Relaxed structures from a DFT study of an O vacancy near the interface of amorphous SiO2 on amorphous InGaZnO4

They can include metastable forms and reference structures, such as a clean host or a free molecule. Learned potentials proposed many of the starting structures, and made any amorphous part.

A periodic cell (Ga20In20O149Si35Zn20), relaxed in HSE06:
244
Lattice="11 0 0 0 11 0 0 0 26.3236" pbc="T T T"
Si 9.349 10.086 0.036
O 7.667 9.956 0.069
O 9.771 0.571 0.306
O 6.731 1.897 0.435
O 1.554 7.533 0.541
Zn 8.86 2.158 0.577
O 4.663 3.766 0.561
Zn 0.408 5.851 0.581
Ga 6.311 0.134 0.657
O 2.183 2.554 0.711
In 5.39 5.803 0.906
O 2.276 10.527 0.851
O 9.507 6.118 0.978
O 6.634 7.464 1.085
O 10.011 9.098 1.172
In 8.583 7.685 1.828
Zn 2.962 3.922 1.974
Ga 0.935 8.736 1.95
In 2.001 1.074 2.227
O 9.001 3.223 2.182
O 0.988 4.753 2.172
O 6.112 10.524 2.34
O 4.303 5.399 2.668
Zn 4.599 9.384 2.728
Ga 10.658 3.587 2.845
O 2.762 8.492 2.862
O 10.989 7.512 3.111
O 0.807 10.264 3.129
O 0.36 1.951 3.209
O 5.909 2.73 3.279
O 3.588 0.007 3.438
Zn 7.791 2.44 3.424
O 2.979 2.642 3.458
O 8.155 8.593 3.648
Zn 3.638 6.962 3.732
Ga 5.503 4.431 3.792
O 6.966 5.561 3.902
Zn 0.779 5.893 3.872
Zn 7.365 10.342 3.867
Ga 2.295 9.896 4.177
O 8.565 0.837 4.295
In 5.301 0.95 4.325
O 5.105 8.181 4.344
O 10.351 4.505 4.495
In 10.667 0.607 4.622
Zn 6.829 7.379 4.772
In 9.928 8.184 4.773
O 2.38 6.134 4.944
Ga 2.618 2.203 5.177
In 8.4 4.954 5.34
O 1.762 0.566 5.41
O 4.746 4.565 5.475
O 7.3 3.194 5.65
O 2.631 8.983 5.731
O 10.629 9.829 5.718
O 8.535 6.97 5.787
O 4.271 1.874 5.983
O 0.131 7.005 6.112
Zn 4.727 8.918 6.139
O 10.197 1.867 6.323
O 1.892 3.54 6.319
Zn 10.892 3.689 6.314
Ga 3.142 4.986 6.285
In 8.081 1.38 6.421
Ga 1.822 7.511 6.53
Ga 5.636 3.507 6.764
O 6.166 7.882 7.04
O 8.113 10.464 7.23
O 9.434 4.799 7.277
In 1.947 10.496 7.262
O 2.973 6.391 7.445
Ga 9.977 6.629 7.528
O 6.152 1.78 7.62
Zn 9.985 9.838 7.554
O 4.244 10.134 7.579
Ga 4.488 0.956 7.719
O 6.574 4.886 7.724
O 4.01 3.886 7.933
Ga 7.472 8.859 7.861
O 2.712 1.24 8.224
O 9.168 8.139 8.239
O 1.572 8.623 8.185
Zn 10.42 1.685 8.384
Ga 2.395 3.025 8.44
O 8.522 2.23 8.454
Zn 5.723 6.576 8.469
O 0.259 10.958 8.46
Ga 7.973 4.029 8.606
O 0.569 3.274 8.775
O 0.346 6.184 8.794
Ga 6.782 1.479 9.42
In 2.292 6.971 9.41
O 4.343 7.634 9.526
O 6.847 9.192 9.579
O 4.999 0.712 9.696
Ga 10.784 4.699 9.673
Zn 4.821 4.058 9.842
In 4.742 9.609 9.76
O 6.63 3.293 9.941
O 8.948 4.896 9.933
Zn 0.893 9.626 9.995
O 3.105 3.013 10.258
O 6.303 6.151 10.464
O 3.494 5.552 10.578
O 7.663 0.718 10.828
O 2.838 10.115 10.761
In 8.339 9.683 10.918
O 10.296 10.337 10.884
In 3.116 1.117 11.005
O 1.382 7.987 11.101
Ga 7.942 5.833 11.237
O 0.531 4.975 11.338
Ga 4.772 6.725 11.34
O 9.767 2.494 11.452
Zn 2.364 4.278 11.529
O 8.982 7.274 11.684
In 7.743 2.641 11.825
Ga 10.578 0.884 11.881
O 1.272 1.581 12.008
O 4.754 8.492 12.062
O 5.726 2.5 12.356
In 0.136 6.904 12.367
Zn 10.565 3.833 12.623
O 7.611 4.621 12.583
In 2.696 8.915 12.737
O 7.573 9.485 12.83
O 3.61 1.137 13.066
O 4.576 5.709 13.082
O 9.928 0.034 13.448
O 2.203 6.859 13.394
Si 5.12 1.54 13.541
O 2.464 4.171 13.462
Zn 8.513 7.899 13.546
Ga 5.757 9.195 13.535
O 5.931 0.133 13.664
O 10.243 5.493 13.659
O 10.405 8.376 13.718
Zn 7.908 0.19 13.811
O 1.37 10.121 13.766
In 5.973 4.22 13.899
Si 3.127 5.62 13.904
In 1.919 2.067 14.006
O 8.236 2.093 14.02
O 10.869 2.687 14.154
Si 10.842 9.865 14.169
O 6.666 7.768 14.417
O 4.089 9.216 14.516
O 5.122 2.543 14.778
Si 9.479 2.545 14.983
Si 9.768 5.447 15.202
O 8.665 6.638 15.421
O 9.1 4.021 15.545
O 6.367 5.307 15.523
O 3.432 5.633 15.489
Si 7.019 6.73 15.629
O 10.378 10.014 15.731
O 2.124 2.003 15.973
O 0.046 5.682 16.139
Si 4.071 9.691 16.081
O 9.742 1.544 16.217
O 5.391 10.601 16.273
O 7.904 10.788 16.442
O 2.76 10.51 16.509
Si 9.512 0.009 16.658
Si 3.603 5.115 17.019
Si 2.48 0.992 17.14
O 4.405 3.739 17.083
O 6.672 7.392 17.055
O 4.25 8.458 17.089
Si 6.52 0.192 17.237
O 6.314 1.786 17.407
O 2.103 4.949 17.628
Si 0.593 5.521 17.636
Si 5.279 7.498 17.875
O 3.79 1.412 18.012
Si 4.963 2.522 17.954
O 4.462 6.117 17.962
O 1.27 0.91 18.205
O 9.91 10.775 18.192
O 0.595 7.015 18.262
O 10.6 4.573 18.498
O 6.496 10.523 18.705
Si 10.926 0.716 19.043
O 10.107 2.088 19.273
O 5.754 8.081 19.318
O 5.348 3.073 19.433
O 2.627 8.146 19.575
Si 1.195 7.4 19.696
Si 10.344 3.596 19.76
Si 5.901 9.607 19.886
O 4.382 9.979 20.323
O 0.279 0.041 20.454
O 3.111 3.944 20.474
O 1.416 6.041 20.525
O 0.201 8.401 20.479
O 0.639 3.559 20.707
Si 4.696 3.822 20.688
O 9.098 4.103 20.681
Si 3.356 8.852 20.843
O 5.22 5.347 20.86
Si 1.786 4.59 21.099
O 6.779 9.79 21.216
Si 0.631 9.731 21.311
O 4.059 7.676 21.72
O 2.205 9.612 21.681
O 4.987 2.996 22.042
Si 5.01 6.415 22.053
Si 8.822 3.964 22.269
O 6.489 6.944 22.366
O 7.558 3.012 22.537
O 1.919 4.784 22.689
O 10.849 9.799 22.695
O 8.913 8.02 22.817
Si 6.788 10.346 22.756
O 6.108 0.81 22.87
Si 6.133 2.406 23.006
O 10.159 3.445 23.004
O 8.528 5.407 22.988
O 8.362 10.578 23.105
Si 7.849 6.877 23.188
O 4.368 5.611 23.332
Si 9.464 9.443 23.393
O 6.115 9.311 23.765
Si 2.916 5.119 23.898
O 5.804 2.855 24.53
Si 10.565 3.495 24.575
O 2.353 6.401 24.73
O 0.741 2.426 24.826
O 2.972 3.756 24.782
O 7.56 6.918 24.79
O 9.765 9.366 24.968
O 2.974 0.979 25.076
O 2.806 9.135 25.083
O 10.874 4.994 25.159
O 9.141 3.223 25.334
Si 2.253 2.423 25.42
In 8.686 5.303 25.638
In 6.167 8.464 25.592
Si 2.742 7.629 25.717
Si 3.198 10.542 25.851
Si 5.965 3.209 26.099
O 4.29 7.313 26.194
O 4.821 10.36 26.177
O 6.88 4.558 26.312

A periodic cell (Ga20In20O149Si35Zn20), relaxed in HSE06:
244
Lattice="11 0 0 0 11 0 0 0 26.3236" pbc="T T T"
O 6.821 4.637 0.044
O 9.512 0.648 0.147
O 6.562 2.002 0.436
O 4.545 3.901 0.481
O 1.615 7.492 0.544
Ga 6.101 0.252 0.607
Zn 8.73 2.259 0.59
Zn 0.373 5.87 0.623
O 2.229 2.466 0.711
O 2.104 10.386 0.849
In 5.303 5.887 0.896
O 9.467 6.197 0.946
O 6.446 7.609 1.124
O 9.148 9.422 1.411
In 8.37 7.544 1.9
Zn 3.008 3.902 1.952
Ga 1.421 8.713 2.022
O 1.029 4.726 2.131
In 2.069 1.03 2.249
O 9.031 3.28 2.193
O 6.316 10.629 2.31
O 4.39 5.398 2.706
Ga 10.725 3.542 2.833
Zn 4.933 9.363 2.833
O 3.084 8.496 2.881
O 0.252 7.546 3.038
Zn 8.127 10.31 3.014
O 0.352 1.863 3.116
O 1.01 10.21 3.187
O 5.983 2.733 3.277
O 3.782 0.034 3.388
O 2.947 2.652 3.443
Zn 7.868 2.437 3.458
O 8.249 8.476 3.733
Ga 5.636 4.444 3.792
Zn 0.922 5.862 3.846
Zn 3.835 6.948 3.837
O 7.089 5.604 3.917
O 8.691 0.762 4.158
Ga 2.529 9.967 4.232
In 5.557 0.876 4.382
O 5.273 8.184 4.429
O 10.479 4.48 4.479
In 10.789 0.588 4.643
In 10.109 8.143 4.699
O 2.502 6.12 4.946
Zn 6.983 7.4 4.957
Ga 2.772 2.214 5.185
In 8.523 4.917 5.33
O 1.909 0.566 5.413
O 4.855 4.576 5.473
O 7.419 3.16 5.608
O 2.779 8.984 5.744
O 10.708 9.804 5.699
O 8.742 6.917 5.835
O 4.397 1.909 6.007
O 0.273 6.994 6.077
Zn 4.868 8.948 6.195
O 10.238 1.834 6.289
O 1.99 3.531 6.327
Zn 10.989 3.649 6.324
Ga 3.25 4.977 6.308
In 8.106 1.283 6.355
Ga 1.947 7.51 6.523
Ga 5.717 3.475 6.747
O 6.31 7.857 7.051
O 9.544 4.75 7.273
In 2.063 10.491 7.287
O 8.216 10.457 7.318
O 3.105 6.405 7.444
Ga 10.059 6.616 7.461
Zn 10.094 9.801 7.54
O 6.245 1.777 7.638
O 4.339 10.136 7.619
Ga 4.586 0.961 7.75
O 6.664 4.856 7.701
O 4.087 3.896 7.944
Ga 7.592 8.838 7.921
O 2.806 1.242 8.239
O 1.658 8.616 8.17
O 9.287 8.116 8.259
Zn 10.473 1.658 8.364
O 8.596 2.199 8.445
Ga 2.469 3.026 8.443
O 0.353 10.95 8.442
Zn 5.785 6.548 8.468
Ga 8.058 3.999 8.591
O 0.44 6.16 8.745
O 0.636 3.25 8.767
Ga 6.899 1.458 9.422
In 2.355 6.966 9.403
O 4.414 7.637 9.527
Ga 10.846 4.697 9.642
O 6.925 9.149 9.619
O 5.091 0.705 9.719
In 4.825 9.607 9.81
O 6.715 3.276 9.946
Zn 4.903 4.046 9.854
O 9.009 4.904 9.914
Zn 0.954 9.63 9.99
O 3.176 3.017 10.266
O 6.331 6.105 10.459
O 3.53 5.557 10.582
O 2.893 10.121 10.775
O 7.733 0.7 10.865
O 10.358 10.345 10.867
In 3.168 1.124 11.014
In 8.416 9.655 10.951
O 1.423 7.99 11.088
Ga 7.987 5.82 11.219
O 0.572 4.979 11.322
Ga 4.811 6.722 11.338
O 9.806 2.507 11.449
Zn 2.406 4.278 11.528
O 9.005 7.277 11.68
In 7.782 2.647 11.833
Ga 10.618 0.897 11.863
O 1.313 1.592 12.008
O 4.793 8.491 12.064
O 5.756 2.51 12.364
In 0.169 6.906 12.353
Zn 10.613 3.837 12.617
O 7.647 4.631 12.586
In 2.717 8.921 12.736
O 7.602 9.467 12.847
O 3.636 1.146 13.084
O 4.598 5.711 13.091
O 9.953 0.038 13.42
O 2.224 6.862 13.385
Si 5.149 1.546 13.548
O 2.486 4.172 13.467
Ga 5.777 9.198 13.547
Zn 8.532 7.877 13.562
O 5.956 0.135 13.651
O 10.275 5.496 13.654
O 10.428 8.378 13.699
Zn 7.935 0.194 13.762
O 1.387 10.124 13.776
In 6.001 4.226 13.897
Si 3.145 5.625 13.905
In 1.94 2.062 14.021
O 8.257 2.09 14.014
O 10.889 2.687 14.156
Si 10.853 9.868 14.157
O 6.662 7.774 14.44
O 4.09 9.223 14.511
O 5.15 2.548 14.786
Si 9.497 2.542 14.98
Si 9.778 5.447 15.189
O 8.668 6.636 15.398
O 9.113 4.02 15.534
O 6.373 5.305 15.534
O 3.423 5.654 15.495
Si 7.022 6.729 15.64
O 10.349 10.011 15.71
O 2.069 1.964 15.999
O 0.037 5.695 16.148
Si 4.065 9.693 16.078
O 9.74 1.538 16.217
O 5.371 10.625 16.25
O 2.745 10.486 16.535
O 7.887 10.79 16.471
Si 9.498 0.003 16.656
Si 3.583 5.138 17.026
O 4.353 3.743 17.077
O 6.692 7.378 17.079
O 4.273 8.46 17.082
Si 6.492 0.208 17.23
Si 2.451 0.965 17.171
O 6.293 1.803 17.391
O 2.085 5.004 17.647
Si 0.558 5.527 17.653
Si 4.936 2.528 17.937
Si 5.289 7.5 17.883
O 3.774 1.407 18.013
O 4.465 6.122 17.967
O 9.911 10.745 18.184
O 1.269 0.872 18.275
O 0.492 7.01 18.308
O 10.581 4.532 18.485
O 6.41 10.544 18.699
Si 10.896 0.677 19.075
O 10.064 2.051 19.282
O 5.733 8.094 19.331
O 5.332 3.082 19.412
O 2.527 8.155 19.599
Si 1.109 7.384 19.739
Si 10.31 3.565 19.751
Si 5.838 9.628 19.89
O 4.312 9.958 20.344
O 3.076 3.923 20.439
O 1.363 6.005 20.525
O 0.184 10.99 20.502
O 0.122 8.352 20.576
O 0.61 3.505 20.689
Si 4.662 3.817 20.662
O 9.085 4.11 20.683
O 5.168 5.345 20.844
Si 3.275 8.843 20.867
Si 1.747 4.549 21.072
O 6.731 9.87 21.202
Si 0.545 9.698 21.389
O 3.971 7.646 21.723
O 2.13 9.596 21.727
O 4.953 2.989 22.014
Si 4.939 6.397 22.044
Si 8.787 3.973 22.268
O 6.417 6.939 22.353
O 7.53 3.006 22.506
O 1.869 4.719 22.663
O 10.777 9.77 22.795
Si 6.698 10.361 22.762
O 6.066 0.842 22.944
O 8.854 7.994 22.861
Si 6.098 2.442 23.002
O 10.124 3.473 23.021
O 8.451 5.403 23.009
Si 7.76 6.87 23.197
O 8.27 10.527 23.169
O 4.307 5.566 23.315
Si 9.379 9.407 23.482
O 5.916 9.303 23.663
Si 2.861 5.045 23.871
O 5.768 2.985 24.497
Si 10.477 3.525 24.605
O 2.893 3.667 24.736
O 2.274 6.327 24.695
O 7.438 6.938 24.796
O 0.615 2.435 24.922
O 2.771 0.887 25.049
O 2.7 9.087 25.013
O 9.592 9.304 25.091
O 10.806 5.018 25.192
O 9.022 3.289 25.317
Si 2.155 2.371 25.422
In 6.023 8.525 25.519
In 8.626 5.358 25.62
Si 2.699 7.575 25.627
Si 3.025 10.473 25.833
O 4.261 7.298 26.038
O 7.318 10.185 26.023
Si 5.874 3.324 26.074
O 4.621 10.375 26.247
Si 8.958 10.192 26.31

A periodic cell (Ga20In20O149Si35Zn20, charge +1, net moment 1 μB), relaxed in HSE06:
244
Lattice="11 0 0 0 11 0 0 0 26.3236" pbc="T T T"
Si 9.265 10.081 0.144
O 7.568 9.956 0.249
O 4.629 10.291 0.214
O 6.643 1.877 0.406
Zn 0.457 5.765 0.527
O 1.58 7.443 0.527
O 9.673 0.529 0.608
Zn 8.777 2.164 0.641
O 4.601 3.758 0.556
Ga 6.204 0.145 0.714
O 2.13 2.462 0.696
O 1.936 10.362 0.748
In 5.4 5.781 0.91
O 9.559 5.958 0.99
O 6.685 7.413 1.128
O 9.975 8.989 1.138
Zn 2.95 3.887 1.932
In 8.663 7.497 1.897
Ga 0.914 8.726 1.863
In 1.706 0.962 2.093
O 9.012 3.244 2.222
O 1.052 4.724 2.167
O 6.048 10.892 2.567
O 4.315 5.466 2.672
Zn 4.558 9.429 2.674
O 2.694 8.505 2.837
Ga 10.665 3.641 2.858
O 6.038 3.007 3.113
O 10.963 7.484 3.075
O 0.678 10.237 3.13
O 3.421 10.998 3.171
O 0.364 2 3.275
O 3.069 2.617 3.445
Zn 7.662 10.382 3.498
In 4.86 1.436 3.639
Zn 7.854 2.593 3.583
O 8.206 8.6 3.611
Zn 3.64 7.034 3.702
Ga 5.579 4.642 3.796
O 7.045 5.729 3.944
Zn 0.834 5.917 3.861
Ga 2.221 9.908 4.138
O 5.122 8.318 4.292
O 8.457 0.86 4.36
O 10.388 4.562 4.502
In 10.634 0.638 4.667
Zn 6.86 7.521 4.838
In 9.996 8.222 4.772
O 2.435 6.156 4.933
Ga 2.617 2.164 5.201
O 1.752 0.534 5.339
In 8.463 5.069 5.389
O 4.789 4.525 5.454
O 7.385 3.256 5.585
O 4.363 1.624 5.698
O 2.624 8.993 5.688
O 8.588 7.084 5.842
O 10.636 9.868 5.758
O 0.171 7.024 6.117
Zn 4.666 8.856 6.144
O 10.225 1.914 6.328
O 1.942 3.553 6.255
Zn 10.934 3.74 6.337
Ga 3.189 4.999 6.267
In 8.124 1.45 6.485
Ga 1.856 7.519 6.543
Ga 5.74 3.596 6.771
O 6.183 7.888 6.989
In 1.944 10.498 7.234
O 8.088 10.493 7.187
O 9.486 4.856 7.298
O 3.019 6.399 7.438
O 6.168 1.848 7.538
O 4.275 10.121 7.543
Ga 4.541 0.941 7.552
Ga 10.018 6.701 7.555
Zn 9.975 9.899 7.592
O 6.663 4.954 7.7
Ga 7.484 8.878 7.837
O 4.066 3.881 7.878
O 2.767 1.304 7.965
O 1.616 8.639 8.179
O 9.189 8.199 8.282
Zn 10.456 1.726 8.426
Ga 2.446 3.03 8.423
O 0.296 0.001 8.463
O 8.549 2.269 8.463
Zn 5.77 6.623 8.499
Ga 8.013 4.069 8.641
O 0.615 3.322 8.725
O 0.383 6.231 8.81
Ga 6.742 1.507 9.411
In 2.33 6.989 9.423
O 4.37 7.649 9.528
O 6.845 9.198 9.549
O 4.99 0.747 9.598
Ga 10.827 4.731 9.669
In 4.747 9.639 9.723
Zn 4.829 4.073 9.841
O 6.634 3.323 9.91
O 8.993 4.91 9.957
Zn 0.927 9.643 10.016
O 3.12 2.993 10.223
O 6.341 6.177 10.47
O 3.539 5.539 10.567
O 2.87 10.145 10.736
O 7.657 0.726 10.783
In 8.349 9.691 10.892
O 10.31 10.352 10.864
In 3.165 1.129 11.059
O 1.421 8.001 11.114
O 0.57 4.971 11.336
Ga 7.973 5.841 11.259
O 9.791 2.484 11.441
Ga 4.803 6.73 11.356
Zn 2.396 4.269 11.524
O 9.017 7.275 11.692
In 7.764 2.619 11.831
Ga 10.61 0.881 11.888
O 1.303 1.591 12.018
O 4.761 8.49 12.08
O 5.735 2.454 12.322
In 0.164 6.901 12.377
Zn 10.59 3.823 12.62
O 7.617 4.602 12.572
In 2.721 8.902 12.773
O 7.587 9.487 12.803
O 3.634 1.127 13.107
O 4.597 5.704 13.082
O 9.951 0.024 13.442
O 2.22 6.841 13.394
Si 5.156 1.532 13.549
O 2.496 4.154 13.454
Zn 8.539 7.916 13.546
Ga 5.773 9.193 13.549
O 5.956 0.122 13.694
O 10.258 5.481 13.654
O 10.434 8.371 13.723
Zn 7.935 0.173 13.809
O 1.391 10.125 13.773
In 6.005 4.231 13.91
Si 3.148 5.606 13.907
In 1.932 2.063 14.033
O 8.255 2.078 14.006
O 10.88 2.673 14.155
Si 10.862 9.862 14.178
O 6.703 7.784 14.423
O 4.106 9.206 14.538
O 5.181 2.551 14.771
Si 9.489 2.531 14.985
Si 9.781 5.437 15.199
O 8.687 6.634 15.423
O 9.105 4.01 15.533
O 6.378 5.327 15.528
O 3.444 5.621 15.491
Si 7.043 6.743 15.64
O 10.375 10.006 15.731
O 2.131 1.992 15.997
O 0.06 5.664 16.138
Si 4.078 9.675 16.108
O 9.737 1.526 16.218
O 5.399 10.579 16.313
O 2.766 10.497 16.527
O 7.907 10.765 16.5
Si 9.516 10.993 16.677
Si 3.612 5.106 17.024
O 4.394 3.716 17.069
O 6.686 7.407 17.062
O 4.243 8.434 17.111
Si 2.487 0.978 17.165
Si 6.521 0.174 17.285
O 6.318 1.771 17.433
O 2.114 4.975 17.64
Si 0.589 5.505 17.642
Si 5.29 7.481 17.884
O 3.798 1.401 18.033
Si 4.964 2.516 17.959
O 4.497 6.088 17.964
O 1.283 0.899 18.235
O 9.941 10.74 18.202
O 0.532 6.987 18.298
O 10.614 4.521 18.485
O 6.469 10.519 18.765
Si 10.936 0.69 19.064
O 10.091 2.049 19.279
O 5.747 8.055 19.335
O 5.339 3.1 19.427
O 2.566 8.067 19.627
Si 1.107 7.375 19.741
Si 10.352 3.556 19.751
Si 5.847 9.578 19.914
O 4.312 9.925 20.315
O 3.119 4.087 20.432
O 0.285 0.034 20.487
O 0.134 8.409 20.51
O 1.261 6.027 20.606
O 0.658 3.497 20.691
Si 4.691 3.865 20.671
O 9.108 4.08 20.67
O 5.307 5.35 20.899
Si 3.309 8.794 20.872
Si 1.751 4.583 21.098
O 6.666 9.728 21.29
Si 0.601 9.72 21.35
O 2.168 9.551 21.729
O 4.042 7.636 21.756
O 4.906 2.998 22.018
Si 5.012 6.392 22.095
Si 8.794 3.947 22.245
O 7.484 3.057 22.518
O 6.453 6.972 22.504
O 1.9 4.7 22.695
O 10.823 9.819 22.744
O 6.046 0.831 22.845
Si 6.73 10.37 22.787
O 8.886 8.057 22.871
Si 6.065 2.426 22.974
O 10.098 3.366 22.999
O 8.55 5.408 22.962
O 8.317 10.626 23.045
Si 7.873 6.865 23.217
O 4.354 5.535 23.335
Si 9.41 9.508 23.405
Si 2.912 5.011 23.89
O 6.099 9.433 23.927
O 5.731 2.858 24.506
Si 10.529 3.386 24.559
O 0.699 2.3 24.805
O 2.946 3.63 24.759
O 2.365 6.273 24.765
O 7.633 6.88 24.834
O 9.624 9.521 24.999
O 2.939 0.858 25.126
O 10.866 4.878 25.142
O 2.837 9.033 25.073
O 9.115 3.119 25.345
Si 2.21 2.317 25.398
In 8.694 5.211 25.64
In 6.245 8.377 25.626
Si 2.771 7.526 25.707
Si 3.074 10.421 25.908
Si 5.894 3.199 26.07
O 4.334 7.257 26.165
O 6.845 4.519 26.288
